Relaxed surfaces of TlBrCl (Fmm2)

Miller indices refer to the conventional cell with roughly a = 9.9 Å, b = 10.6 Å, c = 8.6 Å. A slab's termination, or an adsorbate's site, needn't be the most stable one. Unless it was free, the lattice is the bulk crystal's, which may come from another functional.

A (010) slab (6 Br, 6 Cl and 6 Tl atoms), relaxed in r2SCAN+rVV10:
18
Lattice="6.3466 0 0 -0.8714 6.2865 0 0 0 29.1269" pbc="T T F"
Br 0.952 1.093 7.178
Tl 0.049 0.056 9.318
Cl 3.909 0.101 9.375
Tl 2.7 3.1 9.421
Cl -0.437 3.886 9.375
Br 0.941 1.08 11.514
Br 3.661 4.203 12.403
Cl 3.178 0.712 14.563
Cl 0.269 3.246 14.563
Tl 2.746 3.153 14.563
Tl 5.454 6.262 14.563
Br 3.661 4.203 16.724
Br 0.941 1.08 17.612
Tl 2.7 3.1 19.706
Tl 0.049 0.056 19.809
Cl 3.909 0.101 19.752
Cl -0.437 3.886 19.752
Br 0.952 1.093 21.949

A (100) slab (6 Br, 6 Cl and 6 Tl atoms), relaxed in r2SCAN+rVV10:
18
Lattice="6.6649 0 0 -1.451 6.505 0 0 0 27.8189" pbc="T T F"
Cl 1.014 1.265 7.17
Tl 0.038 0.048 9.039
Br 4.128 0.213 9.104
Br -0.691 4.075 9.104
Tl 2.604 3.248 9.18
Cl 0.971 1.211 11.041
Cl 3.521 4.393 11.992
Br 3.374 0.737 13.909
Tl 2.537 3.166 13.909
Br -0.016 3.454 13.909
Tl 5.21 6.5 13.909
Cl 3.521 4.393 15.826
Cl 0.971 1.211 16.778
Tl 2.604 3.248 18.639
Br 4.128 0.213 18.715
Br -0.691 4.075 18.715
Tl 0.038 0.048 18.78
Cl 1.014 1.265 20.649

A (120) slab (10 Br, 10 Cl and 10 Tl atoms), relaxed in r2SCAN+rVV10:
30
Lattice="8.3366 0 0 -4.1683 10.8934 0 0 0 27.3403" pbc="T T F"
Br -2.597 10.349 7.091
Cl 6.568 1.797 8.123
Tl -0.004 0.303 8.916
Tl -0.02 10.865 9.255
Br 1.487 5.676 9.462
Cl 2.8 9.347 9.907
Cl -1.579 8.357 10.393
Br 1.45 1.384 10.781
Tl 0.037 6.679 11.294
Tl 4.099 6.813 11.423
Br 5.606 1.5 11.783
Cl -1.526 5.034 12.282
Cl 2.638 4.285 12.914
Br 1.382 7.898 13.141
Tl -0.01 2.483 13.67
Tl 4.157 2.483 13.67
Br -2.787 7.961 14.2
Cl 2.638 0.68 14.427
Cl 2.643 10.825 15.059
Br 5.606 3.465 15.558
Tl -0.069 9.046 15.918
Tl 4.205 9.18 16.046
Br 1.45 3.582 16.559
Cl 2.589 7.502 16.947
Cl -1.368 6.512 17.433
Br -2.681 10.183 17.878
Tl 4.149 4.994 18.086
Tl -0.004 4.662 18.425
Cl 6.568 3.168 19.217
Br 1.571 5.51 20.249

A (001) slab (8 Br, 8 Cl and 8 Tl atoms), relaxed in r2SCAN+rVV10 with the first 8 atoms held:
24
Lattice="7.0676 0 0 -0.5858 7.0432 0 0 0 29.8567" pbc="T T F"
Tl 0 0 12.861
Tl 3.241 3.522 12.933
Br 4.832 2.057 14.32
Br 1.649 4.986 14.32
Cl 1.303 1.415 15.537
Cl 5.179 5.628 15.537
Tl 3.241 3.522 17.03
Tl 0 0 17.101
Cl 1.361 1.479 7.284
Cl 5.12 5.564 7.284
Tl 0 0 8.674
Tl 3.241 3.522 8.775
Br 5.503 1.44 10.179
Br 0.979 5.603 10.179
Cl 1.931 2.099 11.406
Cl 4.55 4.944 11.406
Br 5.501 1.442 18.559
Br 0.981 5.602 18.559
Cl 1.937 2.105 19.771
Cl 4.545 4.939 19.771
Tl 0 0 21.116
Tl 3.241 3.522 21.349
Br 4.842 2.048 22.695
Br 1.64 4.995 22.695

A (011) slab (10 Br, 10 Cl and 10 Tl atoms), relaxed in r2SCAN+rVV10 with the first 14 atoms held:
30
Lattice="6.6649 0 0 0 9.5718 0 0 0 31.0659" pbc="T T F"
Tl 5.53 0 11.618
Tl 5.485 4.786 11.673
Cl 3.857 1.924 13.705
Cl 3.857 7.648 13.705
Br 6.305 4.786 14.108
Br 0.323 0 14.655
Tl 2.878 0 14.926
Tl 2.923 4.786 14.87
Cl 1.25 2.862 16.957
Cl 1.25 6.709 16.957
Br 3.698 0 17.361
Br 4.381 4.786 17.908
Tl 0.316 0 18.123
Tl 0.271 4.786 18.178
Cl 2.755 2.042 7.613
Cl 2.755 7.53 7.613
Br 5.843 0 8.16
Tl 1.708 0 8.516
Tl 1.505 4.786 8.46
Cl 6.373 2.886 10.381
Cl 6.373 6.686 10.381
Br 2.246 0 11.065
Br 2.901 4.786 11.456
Cl 5.196 1.935 20.185
Cl 5.196 7.637 20.185
Br 1.031 4.786 20.651
Tl 4.319 4.786 21.133
Br 1.726 0 21.159
Tl 4.26 0 21.495
Br 5.176 0 23.844

A (111) slab (12 Br, 12 Cl and 12 Tl atoms), relaxed in r2SCAN+rVV10 with the first 18 atoms held:
36
Lattice="6.6649 0 0 -1.451 11.573 0 0 0 30.5405" pbc="T T F"
Br 4.854 0.745 11.95
Br 0.796 6.531 11.95
Tl 1.472 0.317 12.58
Tl 4.079 6.103 12.58
Cl 2.406 3.339 13.225
Cl 5.013 9.125 13.225
Br 5.537 4.396 15.093
Br 1.479 10.182 15.093
Tl 1.427 4.244 15.316
Tl 4.034 10.03 15.316
Cl 6.464 0.734 15.388
Cl 2.406 6.521 15.388
Br 2.247 2.875 17.33
Br 4.854 8.661 17.33
Tl 5.53 2.447 17.96
Tl 1.472 8.233 17.96
Cl -0.201 5.469 18.606
Cl 2.406 11.256 18.606
Tl 2.651 9.764 7.507
Cl 0.818 7.063 7.651
Cl 4.997 1.035 7.931
Br 1.49 2.24 9.762
Tl -0.016 7.725 9.836
Br 4.076 8.122 9.826
Tl 4.041 2.159 9.927
Cl 0.894 10.086 9.901
Cl 4.986 4.427 10.052
Br 0.276 0.506 20.314
Tl 2.852 0.782 20.594
Cl 3.74 3.052 20.663
Tl -0.75 6.086 20.935
Cl 0.429 8.378 20.963
Br 3.549 7.095 21.094
Tl 4.977 9.793 22.482
Br 0.286 4.551 22.631
Br 1.924 11.174 22.837
